Relaxed surfaces of YSi2 (I4/mmm)

Miller indices refer to the conventional cell with roughly a = 3.4 Å, c = 9.8 Å. A slab's termination, or an adsorbate's site, needn't be the most stable one. Unless it was free, the lattice is the bulk crystal's, which may come from another functional.

A (110) slab with H added as an adsorbate (1 H, 16 Si and 8 Y atoms, net moment 2.7 μB), relaxed in r2SCAN with the first 12 atoms held:
25
Lattice="2.4004 4.9805 0 -7.2011 4.9805 0 0 0 22.5011" pbc="T T F"
Y 0 0 6.317
Y -2.4 4.981 6.317
Si -2.4 2 6.48
Si 0 2.981 6.48
Si -4.801 6.98 6.48
Si -2.4 7.961 6.48
Si 0 2.037 8.714
Si -2.4 2.943 8.714
Si -2.4 7.018 8.714
Si -4.801 7.924 8.714
Y -4.801 4.981 8.786
Y 0 4.981 8.786
Si 0.028 2.996 11.118
Y -2.338 4.992 11.226
Si -2.396 2.056 11.306
Y 2.374 4.993 11.278
Si -4.8 7.023 11.296
Si -2.415 7.955 11.282
Si -2.374 3.029 13.517
Si -2.401 7 13.532
Si -4.933 7.921 13.549
Si -0.113 1.933 13.641
Y -4.699 4.973 13.715
Y 0.059 5.032 13.852
H -0.455 1.083 14.988

A (110) slab (16 Si and 8 Y atoms, net moment 3.5 μB), relaxed in r2SCAN with the first 12 atoms held:
24
Lattice="2.4004 4.9805 0 -7.2011 4.9805 0 0 0 22.5011" pbc="T T F"
Y 0 0 6.317
Y -2.4 4.981 6.317
Si -2.4 2 6.48
Si 0 2.981 6.48
Si -4.801 6.98 6.48
Si -2.4 7.961 6.48
Si 0 2.037 8.714
Si -2.4 2.943 8.714
Si -2.4 7.018 8.714
Si -4.801 7.924 8.714
Y -4.801 4.981 8.786
Y 0 4.981 8.786
Y -2.401 4.98 11.226
Y 2.399 4.979 11.226
Si -2.398 2.033 11.311
Si -0.001 2.945 11.306
Si -4.799 7.013 11.304
Si -2.399 7.925 11.307
Si -0.002 1.996 13.547
Si -2.404 6.976 13.55
Si -4.803 7.961 13.544
Si -2.405 2.982 13.553
Y -4.803 4.976 13.705
Y -0.003 4.979 13.707
